Relaxed surfaces of AlMgGaO4 (Imma)

Miller indices refer to the conventional cell with roughly a = 5.8 Å, b = 5.7 Å, c = 8.2 Å. A slab's termination, or an adsorbate's site, needn't be the most stable one. Unless it was free, the lattice is the bulk crystal's, which may come from another functional.

A (001) slab (6 Al, 6 Ga, 6 Mg and 24 O atoms), relaxed in r2SCAN:
42
Lattice="5.7422 0 0 0 5.8221 0 0 0 26.5168" pbc="T T F"
O 3.034 0.07 7.018
O 5.579 0.07 7.018
Ga 1.436 0.07 7.616
Al 4.307 0.07 8.155
O 1.436 1.466 9.125
O 1.436 4.496 9.125
O 4.307 1.575 9.226
Mg 0.046 2.981 9.166
Mg 2.825 2.981 9.166
O 4.307 4.387 9.226
Al 1.436 0.07 10.255
O 2.939 0.07 11.229
O 5.674 0.07 11.229
Ga 4.307 1.537 11.195
O 2.9 2.981 11.229
O 5.713 2.981 11.229
Ga 4.307 4.424 11.195
Al 1.436 2.981 12.321
O 4.307 1.519 13.18
O 4.307 4.442 13.18
Mg 0 0.07 13.258
Mg 2.871 0.07 13.258
O 1.436 1.519 13.337
O 1.436 4.442 13.337
Al 4.307 2.981 14.196
O 0.068 0.07 15.288
O 2.803 0.07 15.288
Ga 1.436 1.537 15.321
O 0.029 2.981 15.287
O 2.842 2.981 15.287
Ga 1.436 4.424 15.322
Al 4.307 0.07 16.262
O 1.436 1.575 17.291
O 1.436 4.387 17.291
O 4.307 1.466 17.392
Mg 2.917 2.981 17.351
Mg 5.696 2.981 17.351
O 4.307 4.496 17.392
Al 1.436 0.07 18.361
Ga 4.307 0.07 18.901
O 0.163 0.07 19.499
O 2.708 0.07 19.499

A (001) slab (6 Al, 6 Ga, 6 Mg and 24 O atoms), relaxed in r2SCAN with the first 14 atoms held:
42
Lattice="5.7422 0 0 0 5.8221 0 0 0 25.4491" pbc="T T F"
Al 1.436 2.911 11.226
O 4.307 1.444 12.098
O 4.307 4.378 12.098
Mg 0 0 12.17
Mg 2.871 0 12.17
O 1.436 1.444 12.243
O 1.436 4.378 12.243
Al 4.307 2.911 13.115
O 0.043 0 14.224
O 2.828 0 14.224
Ga 1.436 1.456 14.203
O 0.043 2.911 14.183
O 2.828 2.911 14.183
Ga 1.436 4.367 14.203
O 1.062 4.666 7.878
O 1.416 1.523 8.009
Mg 2.856 2.814 7.999
Al 5.196 5.692 7.96
O 4.369 1.448 8.069
Mg 0.047 2.907 8.087
O 4.205 4.249 8.13
Al 1.667 0.1 8.991
O 5.686 0.024 9.872
O 2.873 2.894 10.082
O 5.699 2.928 10.128
O 3.013 5.817 10.102
Ga 4.324 1.506 10.194
Ga 4.26 4.276 10.211
Al 4.306 0 15.312
O 1.436 1.451 16.154
O 4.307 1.487 16.2
O 4.307 4.335 16.2
O 1.436 4.371 16.154
Mg 0.015 2.911 16.32
Mg 2.855 2.911 16.32
Al 1.436 0 17.293
O 2.978 0 18.24
O 5.635 0 18.24
Ga 4.307 1.423 18.179
Ga 4.307 4.4 18.179
O 3.098 2.911 18.313
O 5.516 2.911 18.313

A (110) slab (12 Al, 12 Ga, 12 Mg and 48 O atoms), relaxed in r2SCAN:
84
Lattice="8.1312 0 0 0 8.1774 0 0 0 26.5849" pbc="T T F"
O 3.954 1.945 8.091
O 0.131 2.024 8.105
Al 4.334 3.643 8.141
Mg 0.004 3.973 8.109
O 2.372 3.963 8.094
O 4.212 5.89 8.085
O 7.909 5.872 8.145
O 6.053 3.995 8.209
Mg 4.117 8.077 8.157
O 6.074 8.061 8.193
O 2.176 0.072 8.306
Ga 1.98 1.932 8.322
Ga 6.137 6.182 8.309
Al 7.208 0.929 9.072
Al 2.964 5.251 9.205
O 4.121 3.98 10.021
Mg 8.125 6.072 10.141
O 6.139 1.995 10.235
O 0.014 3.994 10.201
Ga 6.226 3.977 10.227
O 4.03 8.026 10.236
O 0.062 8.112 10.21
Ga 2.019 8.116 10.186
Mg 4.103 1.836 10.258
O 2.062 1.959 10.288
O 6.075 5.964 10.281
O 1.99 6.135 10.309
Al 0.973 2.972 11.289
Al 5.032 7.031 11.288
O 6.126 3.934 12.218
Mg 4.072 3.971 12.235
O 2.056 8.044 12.249
Mg 0.007 8.077 12.244
O 4.157 1.94 12.261
Ga 6.128 1.923 12.26
O 8.073 1.934 12.304
O 2.037 4.022 12.312
O 0.07 6.032 12.257
Ga 2.019 6.044 12.304
O 3.985 5.982 12.275
O 6.09 8.094 12.305
Al 3.125 0.893 13.298
Al 7.191 4.986 13.287
O 6.102 1.857 14.273
O 0.091 3.939 14.324
O 4.007 3.945 14.281
Ga 2.062 3.956 14.325
O 2.025 5.962 14.28
Mg 4.072 5.98 14.341
O 6.122 6.012 14.336
O 4.135 8.025 14.328
Ga 6.085 8.012 14.281
O 8.051 8.074 14.31
Mg 0.006 1.908 14.35
O 2.06 1.945 14.367
Al 5.038 2.907 15.296
Al 0.967 7.026 15.297
O 2.074 3.884 16.35
O 6.128 3.92 16.297
Mg 0.037 4.043 16.326
O 8.095 6.031 16.349
O 6.056 7.921 16.276
O 2.009 8.093 16.304
Ga 2.16 1.902 16.358
O 4.08 1.885 16.384
O 4.128 5.944 16.375
Ga 6.084 5.941 16.399
Mg 4.06 7.985 16.444
O 0.056 1.899 16.563
Al 7.03 0.628 17.38
Al 3.142 4.949 17.513
Ga 6.046 3.947 18.263
O 6.241 5.807 18.279
Ga 2.072 7.874 18.276
O 3.843 0.007 18.44
O 1.987 1.884 18.376
Al 0.268 2.236 18.444
Mg 0.051 5.979 18.428
O 2.008 5.995 18.392
Mg 4.069 1.905 18.476
O 6.437 1.916 18.491
O 4.197 3.855 18.48
O 8.019 3.934 18.494
O 0.146 8.166 18.5
